Relaxed structures from a DFT study of anatase TiO2 with 2 Al for Ti and 1 O vacancy in 8 formula units; lowest arrangement found, stress-free

They can include metastable forms, forms that only their symmetry keeps from distorting, and reference structures, such as a clean host or a free molecule. Many lattices were held, and may come from another functional. Learned potentials proposed many of the starting structures, and made any amorphous part.

A crystal, started in the anatase structure (Al2Ti6O15), loosely relaxed in PBEsol with the lattice free:
{"group": "C2/m", "cell": {"a": 7.684, "b": 7.135, "c": 9.908, "beta": 96.0}, "sites": [["Al", "4i", 0.0927, 0, 0.1324], ["O", "2b", 0, 0.5, 0], ["O", "4i", 0.0488, 0, 0.3224], ["O", "4i", 0.0981, 0.5, 0.3227], ["O", "4i", 0.1326, 0, 0.9471], ["O", "8j", 0.1374, 0.2669, 0.5743], ["O", "8j", 0.1645, 0.2355, 0.1794], ["Ti", "4i", 0.1671, 0.5, 0.1369], ["Ti", "8j", 0.1101, 0.2466, 0.379]]}

A crystal, started in the anatase structure (Al2Ti6O15), loosely relaxed in PBEsol with the lattice free:
{"group": "Cm", "cell": {"a": 7.642, "b": 7.152, "c": 9.895, "beta": 95.38}, "sites": [["Al", "2a", 0.0282, 0, 0.9818], ["Al", "2a", 0.2933, 0.5, 0.2579], ["O", "2a", 0.0497, 0.5, 0.7997], ["O", "2a", 0.0725, 0, 0.7902], ["O", "2a", 0.1175, 0.5, 0.1296], ["O", "2a", 0.1821, 0, 0.4426], ["O", "2a", 0.2402, 0.5, 0.4361], ["O", "2a", 0.2552, 0, 0.0542], ["O", "2a", 0.489, 0.5, 0.1698], ["O", "4b", 0.2711, 0.2606, 0.6906], ["O", "4b", 0.2995, 0.2376, 0.2941], ["O", "4b", 0.4637, 0.2636, 0.9369], ["O", "4b", 0.4983, 0.227, 0.5419], ["Ti", "2a", 0.2211, 0, 0.2451], ["Ti", "2a", 0.4728, 0, 0.9856], ["Ti", "4b", 0.0228, 0.2492, 0.7394], ["Ti", "4b", 0.2469, 0.2482, 0.4962]]}

A crystal, started in the anatase structure (Al2Ti6O15), relaxed in PBEsol with the lattice free:
{"group": "P-1", "cell": {"a": 4.95, "b": 5.057, "c": 10.265, "alpha": 79.14, "beta": 83.5, "gamma": 86.46}, "sites": [["Al", "2i", 0.4122, 0.8876, 0.6328], ["O", "1g", 0, 0.5, 0.5], ["O", "2i", 0.0233, 0.1838, 0.0563], ["O", "2i", 0.0245, 0.5796, 0.1957], ["O", "2i", 0.0963, 0.0317, 0.6965], ["O", "2i", 0.3567, 0.8615, 0.4611], ["O", "2i", 0.445, 0.439, 0.3012], ["O", "2i", 0.4573, 0.3233, 0.9464], ["O", "2i", 0.4687, 0.0281, 0.2046], ["Ti", "2i", 0.1724, 0.6936, 0.3555], ["Ti", "2i", 0.1869, 0.124, 0.8757], ["Ti", "2i", 0.3153, 0.367, 0.1245]]}

A crystal, started in the anatase structure (Al2Ti6O15), relaxed in r2SCAN+rVV10 with the lattice free:
{"group": "P-1", "cell": {"a": 4.927, "b": 5.015, "c": 10.292, "alpha": 78.32, "beta": 83.49, "gamma": 86.43}, "sites": [["Al", "2i", 0.4128, 0.8846, 0.6322], ["O", "1g", 0, 0.5, 0.5], ["O", "2i", 0.016, 0.5801, 0.1981], ["O", "2i", 0.0175, 0.19, 0.054], ["O", "2i", 0.0981, 0.0237, 0.6975], ["O", "2i", 0.357, 0.8615, 0.4621], ["O", "2i", 0.4456, 0.4431, 0.2995], ["O", "2i", 0.4604, 0.0269, 0.2075], ["O", "2i", 0.4662, 0.3141, 0.9498], ["Ti", "2i", 0.1723, 0.6989, 0.3548], ["Ti", "2i", 0.1937, 0.1204, 0.8759], ["Ti", "2i", 0.3092, 0.3709, 0.1247]]}

A crystal, started in the anatase structure (Al2Ti6O15), relaxed in LDA with the lattice free:
{"group": "P-1", "cell": {"a": 4.889, "b": 4.971, "c": 10.212, "alpha": 78.02, "beta": 83.19, "gamma": 86.94}, "sites": [["Al", "2i", 0.4121, 0.8839, 0.633], ["O", "1g", 0, 0.5, 0.5], ["O", "2i", 0.0139, 0.5769, 0.1981], ["O", "2i", 0.0181, 0.19, 0.0533], ["O", "2i", 0.0982, 0.0253, 0.7], ["O", "2i", 0.3544, 0.8597, 0.4631], ["O", "2i", 0.4446, 0.4442, 0.2969], ["O", "2i", 0.457, 0.0225, 0.2083], ["O", "2i", 0.4688, 0.3128, 0.9504], ["Ti", "2i", 0.1731, 0.7001, 0.3525], ["Ti", "2i", 0.1958, 0.1233, 0.8756], ["Ti", "2i", 0.3072, 0.3686, 0.125]]}
